Relaxed structures: amorphous Si47B34P19 oxide

A learned potential made each cell by melting and quenching, and DFT then relaxed it at 0 K.

A cell of the glass, with its volume free (B12O65P6Si16), relaxed in r2SCAN+rVV10:
99
Lattice="11.2644 0 0 0 11.2644 0 0 0 11.2644" pbc="T T T"
O 7.882 1.347 0.116
O 2.874 2.364 0.42
O 4.797 7.19 0.44
O 11.091 8.147 0.44
O 11.017 11.042 0.404
P 9.569 8.54 0.542
O 9.621 2.879 0.636
O 8.578 7.493 0.569
O 2.397 8.704 0.578
Si 6.559 0.87 0.897
Si 3.934 8.407 1.117
O 6.032 4.616 1.206
O 0.651 2.261 1.79
O 6.804 10.806 1.759
O 6.023 2.034 1.888
Si 2.241 2.066 1.865
O 9.573 9.441 1.857
O 4.793 9.552 1.941
Si 10.334 2.324 1.982
Si 10.524 10.762 1.958
O 2.593 0.546 2.353
O 9.748 0.852 2.368
Si 6.234 3.56 2.409
B 6.017 9.896 2.428
O 3.474 7.526 2.487
O 2.877 3.118 2.883
O 7.745 3.822 2.941
O 0.439 10.486 3.005
O 10.052 3.256 3.287
O 1.094 5.437 3.494
Si 1.905 10.915 3.531
O 5.265 3.881 3.645
O 6.506 9.425 3.617
Si 3.346 8.121 3.957
O 2.697 9.598 3.956
P 8.714 3.364 4.085
Si 3.793 3.479 4.142
P 1.867 5.68 4.694
B 6.002 8.72 4.671
O 4.748 8.216 4.765
O 1.834 0.581 4.859
O 8.279 2.207 4.852
O 8.967 4.654 4.934
O 3.151 4.772 4.903
O 2.414 7.134 4.889
O 3.91 2.21 5.133
O 6.831 8.576 5.761
Si 2.875 1.242 5.91
O 1.064 5.391 6.009
O 7.309 6.263 6.169
Si 8.521 5.197 6.391
B 7.412 7.603 6.464
O 3.726 0.114 6.709
O 2.043 2.172 6.91
O 9.768 6.103 6.952
O 10.629 8.383 6.963
O 9.796 10.614 7.133
B 10.825 9.736 7.185
B 1.25 5.194 7.347
O 8.218 4.021 7.412
O 8.241 7.979 7.532
O 0.832 10.158 7.468
O 10.793 1.824 7.565
P 9.688 7.426 7.793
B 3.852 10.625 7.816
O 8.266 1.363 7.918
Si 9.726 0.708 8.024
Si 0.905 2.531 7.982
O 0.69 4.131 7.964
O 2.001 6.115 8.059
O 3.005 9.629 8.208
O 6.158 2.802 8.383
Si 7.774 2.827 8.395
B 1.656 9.587 8.408
O 4.895 10.887 8.729
O 4.013 2.304 9.177
O 10.08 7.278 9.18
O 1.389 2.001 9.437
B 5.257 2.801 9.391
P 2.527 5.904 9.537
O 1.103 9.072 9.539
O 10.106 0.348 9.56
O 3.796 6.819 9.563
O 8.451 3.102 9.859
O 2.769 4.521 9.932
Si 2.812 1.871 10.169
P 4.498 10.803 10.25
O 3.094 0.212 10.33
O 5.62 5.502 10.272
O 1.493 6.618 10.449
B 4.786 6.544 10.543
O 9.389 9.631 10.646
B 10.183 10.766 10.605
O 5.633 3.199 10.654
O 4.519 9.42 10.757
Si 1.224 8.172 10.887
O 5.47 0.499 10.969
B 8.651 2.446 11.04
B 5.779 4.459 11.145

A cell of the glass, with its volume free (B11O66P7Si16), relaxed in r2SCAN+rVV10:
100
Lattice="11.0806 0 0 0 11.0806 0 0 0 11.0806" pbc="T T T"
O 1.307 0.989 0.101
P 8.372 7.953 0.073
Si 2.751 0.241 0.25
P 7.469 0.996 0.283
O 6.015 4.138 0.37
O 2.66 9.738 0.361
O 10.648 2.6 0.5
P 4.3 6.422 0.573
Si 1.914 8.326 0.597
O 8.453 0.156 0.949
B 0.503 1.705 0.95
O 2.968 7.088 0.868
O 6.272 1.452 1.153
O 3.612 0.942 1.427
O 8.15 7.706 1.48
O 0.857 8.279 1.757
O 4.654 5.654 1.918
Si 5.618 4.32 1.956
Si 4.964 1.432 2.113
O 0.684 1.543 2.272
O 4.846 3.007 2.521
O 6.954 4.514 2.789
O 3.684 9.53 2.899
B 0.666 8.554 3.119
O 5.305 0.395 3.331
O 10.256 8.128 3.446
O 0.744 10 3.377
B 7.719 5.37 3.543
O 6.072 9.118 3.603
P 4.796 10.014 3.699
Si 0.586 2.08 3.76
O 7.261 6.62 3.788
O 10.601 3.275 3.936
O 2.086 2.698 4.046
O 1.458 7.788 4.031
O 8.881 4.881 4.061
B 9.303 3.572 4.205
B 0.193 10.568 4.438
Si 6.911 8.017 4.462
O 0.278 0.821 4.744
O 8.449 2.593 4.658
P 9.773 8.483 4.816
O 8.28 8.846 4.816
O 2.089 5.043 5.055
P 2.483 3.661 5.221
O 4.506 10.146 5.23
O 10.501 9.75 5.331
O 4.01 3.352 5.41
O 3.656 7.236 5.361
Si 2.174 7.845 5.434
O 6.151 7.696 5.828
B 3.256 10.385 5.826
B 5.154 3.976 5.913
O 9.899 7.357 5.858
O 2.326 9.422 5.947
O 6.253 3.194 5.977
Si 7.701 2.518 6.097
O 5.18 5.284 6.23
O 3.051 0.57 6.272
Si 4.858 6.853 6.337
O 1.796 2.936 6.438
O 7.489 0.988 6.614
O 1.311 7.152 6.64
Si 10.9 6.747 7.032
O 8.682 3.27 7.137
O 9.702 0.346 7.169
Si 2.316 1.612 7.241
O 10.552 5.174 7.212
B 8.355 0.172 7.292
O 4.543 7.412 7.835
O 1.054 1.007 7.998
Si 9.299 4.475 7.999
O 8.163 5.6 8.146
O 7.893 10.26 8.127
O 3.43 2.244 8.245
Si 10.746 0.318 8.412
O 10.465 7.463 8.412
O 6.792 7.442 8.511
B 5.571 8.05 8.48
O 5.686 4.422 8.94
O 5.491 9.373 8.864
B 7.677 6.543 8.979
O 11.068 9.939 8.987
O 9.763 3.861 9.428
Si 6.895 10.016 9.373
O 9.979 1.189 9.52
B 3.771 1.846 9.485
Si 10.923 8.458 9.591
O 3.513 0.597 9.932
O 6.707 0.389 10.113
P 5.053 4.148 10.215
Si 9.644 2.528 10.324
O 8.188 6.66 10.259
O 1.219 7.965 10.253
O 4.34 2.762 10.364
O 7.488 9.064 10.522
O 3.914 5.178 10.678
O 8.073 2.347 10.816
O 9.808 8.435 10.768
O 5.354 7.239 11.07

A cell of the glass, with its volume free (B12O65P6Si16), relaxed in r2SCAN+rVV10:
99
Lattice="11.2444 0 0 0 11.2444 0 0 0 11.2444" pbc="T T T"
Si 5.553 3.602 0.281
O 0.211 5.658 0.291
Si 3.12 7.195 0.269
Si 10.361 1.282 0.483
O 6.843 2.7 0.466
O 9.71 7.48 0.505
O 7.468 0.412 0.733
B 7.778 1.756 0.715
O 2.62 5.693 0.688
O 6.011 9.535 0.86
O 9.063 2.119 0.953
P 1.276 5.289 1.376
O 4.668 3.671 1.613
O 3.417 8.055 1.584
O 11.012 0.46 1.691
B 9.15 7.778 1.722
O 8.166 8.742 1.78
O 1.224 3.932 1.865
P 6.61 8.636 2.009
O 6.107 7.273 2.072
O 1.808 10.048 2.106
O 1.054 6.444 2.44
Si 1.008 0.12 2.641
O 2.096 1.303 2.701
Si 2.877 9.033 2.747
O 9.641 7.204 2.828
B 4.577 3.08 2.852
O 6.43 9.529 3.285
B 2.189 2.461 3.449
O 5.704 2.536 3.411
O 3.4 3.077 3.517
O 4.065 9.807 3.493
B 5.334 10.252 3.74
O 2.057 8.146 3.878
P 1.511 6.677 3.975
O 0.422 11.028 4.106
O 1.196 2.812 4.294
O 5.574 0.13 4.426
Si 9.957 7.584 4.368
O 2.417 5.692 4.516
O 10.223 9.162 4.479
O 10.074 2.643 4.617
O 0.132 6.803 4.695
Si 5.986 1.653 4.756
B 11.12 10.109 4.931
B 0.112 2.952 5.05
O 7.56 1.849 5.082
O 8.737 7.011 5.236
O 8.237 4.387 5.409
Si 8.736 2.838 5.541
O 5.023 2.105 5.968
Si 8.237 5.794 6.18
O 0.247 10.177 6.235
O 0.283 3.42 6.34
O 6.79 6.173 6.829
B 4.826 3.059 6.897
O 5.647 4.161 6.895
O 9.194 2.573 7.1
O 10.686 7.907 7.309
O 6.787 0.013 7.431
O 9.269 5.72 7.436
B 5.943 5.338 7.476
Si 10.685 2.927 7.628
Si 0.063 9.37 7.604
O 3.827 2.936 7.803
Si 9.65 7.077 8.236
O 4.41 10.745 8.164
O 1.504 9.143 8.32
O 0.305 1.744 8.436
P 5.957 10.557 8.397
O 8.377 7.983 8.478
O 6.21 9.031 8.602
O 10.356 10.199 8.622
O 5.41 5.681 8.736
O 10.847 3.936 8.932
Si 3.484 2.625 9.332
B 7.394 8.494 9.332
B 3.627 11.046 9.28
O 3.209 1.049 9.561
O 10.456 6.694 9.612
Si 0.599 2.838 9.661
O 2.117 3.38 9.735
Si 1.781 9.286 9.908
B 10.66 10.61 9.885
O 6 11.15 9.902
P 5.724 6.286 10.129
O 3.2 10.028 10.09
O 6.855 7.255 10.151
O 4.689 3.089 10.278
O 7.896 9.446 10.293
O 9.891 0.28 10.53
O 0.539 10.118 10.537
O 4.413 6.98 10.555
O 1.944 7.86 10.649
P 10.034 6.139 10.999
O 0.193 2.308 11.106
O 5.997 5.139 11.097
O 9.002 5.126 11.075
Si 6.923 10.459 11.069

A cell of the glass, with its volume free (B11O66P7Si16), relaxed in r2SCAN+rVV10:
100
Lattice="11.2033 0 0 0 11.2033 0 0 0 11.2033" pbc="T T T"
B 3.308 10.473 0.035
O 6.827 3.646 0.119
O 8.657 10.483 0.29
O 4.607 7.654 1.014
B 6.187 2.982 1.138
O 2.55 1.963 1.209
O 2.703 10.053 1.203
Si 3.237 6.856 1.32
O 5.323 10.988 1.405
O 6.791 1.821 1.606
O 5.022 3.449 1.632
O 3.547 5.318 1.685
P 8.83 10.277 1.762
B 4.8 4.784 1.899
O 8.882 8.808 2.146
P 6.275 0.48 2.255
O 5.792 5.587 2.307
O 10.055 11.048 2.289
O 7.775 6.758 2.4
O 2.421 7.669 2.448
Si 2.278 9.281 2.541
O 7.65 10.922 2.544
Si 2.151 1.873 2.73
B 0.209 10.902 2.652
O 0.701 9.638 2.765
O 0.94 0.794 2.913
B 6.992 5.737 2.956
B 8.356 7.799 3.001
O 1.595 3.283 3.299
O 3.459 1.558 3.63
O 5.888 0.767 3.707
O 5.575 8.964 3.801
O 3.142 9.767 3.844
O 7.385 4.994 3.992
O 5.602 3.224 4.341
O 8.531 7.96 4.329
Si 4.828 1.823 4.439
P 4.376 9.162 4.609
Si 1.651 3.802 4.814
O 1.239 5.376 4.837
O 3.783 7.829 5.213
Si 6.372 4.38 5.29
O 5.622 5.911 5.294
O 10.227 6.678 5.294
B 8.962 7.15 5.336
O 3.125 3.629 5.468
O 0.624 2.941 5.734
O 4.73 1.225 5.943
O 4.558 10.057 5.86
Si 0.35 6.091 5.973
O 7.781 3.938 6.093
Si 4.553 6.728 6.137
O 8.118 6.923 6.394
B 4.936 0.008 6.508
O 1.18 7.358 6.579
O 5.44 3.91 6.714
Si 3.865 4.11 6.858
O 3.553 5.737 6.924
O 0.034 5.024 7.142
Si 0.053 3.386 7.19
O 7.545 1.512 7.304
Si 8.186 3.009 7.324
O 5.258 7.716 7.273
O 1.898 9.692 7.265
O 9.784 2.799 7.373
B 8.202 6.524 7.676
P 1.264 8.46 7.672
O 5.538 11.085 7.732
O 3.266 3.334 8.112
O 10.987 8.583 8.199
O 6.969 6.234 8.322
Si 6.776 0.646 8.441
O 0.933 2.838 8.42
O 9.324 6.522 8.426
P 6.13 7.523 8.508
O 7.092 8.66 8.683
O 7.81 3.707 8.771
B 2.209 3.019 8.923
O 2.024 7.76 8.901
Si 10.143 7.638 9.246
O 7.802 10.857 9.196
O 1.867 5.254 9.385
O 6.364 1.694 9.636
O 5.216 7.368 9.732
P 1.58 6.577 9.889
Si 7.43 2.84 10.063
O 9.185 8.559 10.102
Si 7.881 9.545 10.147
O 2.447 2.691 10.214
O 0.068 6.906 10.168
O 8.836 2.076 10.549
O 4.124 9.624 10.525
O 2.99 0.44 10.637
P 10.288 2.489 10.897
O 10.518 3.921 10.986
Si 5.165 8.499 10.983
B 2.613 1.681 11.083
O 6.677 9.021 11.133
O 11.143 1.342 11.167
O 2.289 6.972 11.194

A cell of the glass, with its volume free (B12O65P6Si16), relaxed in r2SCAN+rVV10:
99
Lattice="11.0803 0 0 0 11.0803 0 0 0 11.0803" pbc="T T T"
O 10.315 1.977 0.237
P 0.611 1.288 0.491
O 9.847 4.672 0.472
Si 10.262 6.238 0.485
O 0.723 6.577 0.472
Si 8.425 3.978 0.825
O 7.335 5.145 0.774
O 4.92 8.954 0.777
B 2.087 6.741 0.865
O 1.663 2.131 1.015
B 4.698 2.298 0.971
O 4.821 5.46 1.039
O 9.227 9.956 0.952
Si 3.395 9.258 1.163
O 0.243 0.074 1.413
O 4.653 0.973 1.39
O 2.42 8.033 1.427
B 10.444 10.09 1.547
O 2.419 5.725 1.821
O 4.828 3.233 1.936
O 9.659 6.856 1.856
B 4.774 4.593 2.081
O 8.406 3.14 2.202
O 10.886 9.165 2.433
O 3.487 10.22 2.502
P 4.426 0.339 2.825
Si 10.546 7.671 2.921
O 5.449 7.482 3.018
O 5.856 10.753 3.107
B 7.939 2.792 3.427
O 4.799 5.007 3.382
Si 2.084 6.033 3.364
O 0.745 6.936 3.52
O 7.753 1.446 3.722
O 4.02 1.197 3.923
P 4.856 6.511 3.932
O 8.229 9.926 3.863
Si 7.093 0.036 4.064
O 1.794 4.601 4.053
O 3.304 6.769 4.186
O 9.514 7.792 4.176
O 7.717 3.754 4.353
P 8.519 8.729 4.82
O 7.23 7.984 5.067
B 1.955 4.007 5.239
O 1.852 2.652 5.331
O 5.501 6.292 5.294
O 6.684 10.955 5.662
Si 7.698 3.888 5.967
O 9.158 9.273 6.081
Si 6.797 6.906 6.349
O 2.16 4.777 6.397
O 7.412 5.364 6.446
O 6.593 2.833 6.537
O 9.166 3.341 6.487
Si 1.647 1.846 6.71
O 2.585 0.547 6.78
O 8.663 0.795 6.757
O 0.068 1.488 6.81
P 7.36 0.037 7.057
O 3.881 9.65 7.057
Si 9.687 1.996 7.206
O 8.082 7.474 7.324
O 5.629 7.577 7.284
B 8.711 8.681 7.425
B 2.841 10.457 7.426
B 6.013 2.249 7.602
B 2.18 4.244 7.648
O 7.599 9.844 7.801
O 6.398 0.913 7.899
O 2.004 2.92 7.909
Si 4.504 8.432 7.953
O 3.251 7.367 8.224
O 9.831 8.792 8.293
O 5.117 2.819 8.416
O 2.032 10.059 8.463
O 9.581 2.157 8.792
O 2.361 5.076 8.752
O 0.875 7.056 8.805
P 2.312 6.575 9.128
O 5.044 9.103 9.31
Si 10.681 8.005 9.381
B 5.18 3.314 9.709
O 5.695 4.567 9.83
Si 1.551 10.223 9.978
O 0.885 0.632 10.158
O 8.459 0.31 10.284
Si 9.086 1.784 10.262
O 9.715 7.039 10.251
O 0.385 9.134 10.264
O 2.817 6.69 10.546
O 6.18 7.069 10.469
Si 5.885 8.649 10.624
O 4.733 2.498 10.703
O 8.024 2.892 10.749
O 7.271 9.438 10.826
O 2.75 10.128 11.021
B 8.316 10.257 11.048
Si 6.005 5.596 11.055

A cell of the glass, with its volume free (B11O66P7Si16), relaxed in r2SCAN+rVV10:
100
Lattice="11.2652 0 0 0 11.2652 0 0 0 11.2652" pbc="T T T"
O 3.338 10.57 0.025
O 1.25 8.915 0.108
Si 7.775 2.23 0.326
O 1.781 2.41 0.832
B 1.236 7.75 0.772
O 0.025 7.121 0.885
O 8.014 3.685 0.956
O 5.751 10.932 1.044
P 1.908 3.917 1.091
Si 8.092 5.27 1.075
O 4.583 8.57 1.101
O 0.487 4.483 1.211
Si 3.952 7.087 1.156
Si 4.338 10.148 1.22
O 2.331 7.143 1.297
O 7.479 1.189 1.51
Si 11.011 5.834 1.793
B 6.401 0.49 1.934
O 9.453 5.589 1.874
O 6.888 5.853 1.941
O 2.651 4.101 2.408
O 4.448 6.462 2.569
O 3.74 10.626 2.679
O 5.259 4.008 2.96
Si 5.716 5.576 2.994
O 5.936 0.639 3.228
O 0.347 5.966 3.28
O 3.682 1.945 3.452
Si 3.8 3.539 3.474
Si 4.365 0.504 3.638
O 0.199 2.85 3.559
O 10.069 0.598 3.668
O 1.057 8.35 3.911
P 11.256 1.192 4.252
P 0.956 6.969 4.329
O 1.321 0.634 4.492
O 6.22 5.997 4.458
O 2.254 6.256 4.752
O 3.502 4.218 4.882
P 0.007 3.484 4.955
O 10.161 4.568 5.091
O 4.313 0.144 5.246
B 2.506 5.019 5.464
O 1.212 4.164 5.553
B 6.796 5.726 5.643
O 11.203 6.739 5.552
O 10.86 2.162 5.653
B 10.635 5.584 5.98
O 7.887 6.495 6.028
O 6.323 4.752 6.466
O 9.024 8.803 6.52
O 9.089 0.256 6.651
O 2.624 10.285 6.69
P 3.906 11.136 6.69
O 2.793 5.403 6.848
O 7.661 2.595 6.942
Si 8.001 7.69 7.093
O 6.481 8.315 7.23
O 5.115 10.305 7.223
O 10.496 5.329 7.291
Si 9.617 10.112 7.269
O 11.223 10.054 7.299
O 3.76 1.101 7.557
Si 8.479 1.402 7.636
Si 6.879 3.83 7.67
Si 1.373 10.674 7.741
O 1.353 1.014 7.818
O 2.519 3.153 7.758
P 2.547 4.626 8.132
B 2.503 1.774 8.249
P 5.55 9.098 8.216
O 9.672 2.02 8.535
B 11.08 5.262 8.522
O 8.464 7.164 8.547
O 7.393 0.591 8.575
O 5.667 3.364 8.618
O 7.937 4.597 8.634
O 1.146 5.008 8.727
O 4.436 8.389 8.798
O 8.893 10.033 8.762
B 7.634 10.573 8.902
O 3.569 5.106 9.128
O 1.872 9.987 9.107
O 6.536 9.768 9.226
Si 8.661 5.81 9.406
O 10.26 5.456 9.587
O 2.617 1.785 9.681
B 10.017 2.1 9.852
B 5.652 3.202 9.999
O 0.036 2.501 10.131
O 6.552 2.324 10.55
B 3.908 4.966 10.583
Si 1.336 1.711 10.658
Si 1.879 10.207 10.704
O 9.146 1.797 10.848
O 4.822 3.89 10.805
O 8.078 5.985 10.889
O 0.908 0.204 11.017
O 4.35 6.195 11.149
O 2.557 4.603 11.197
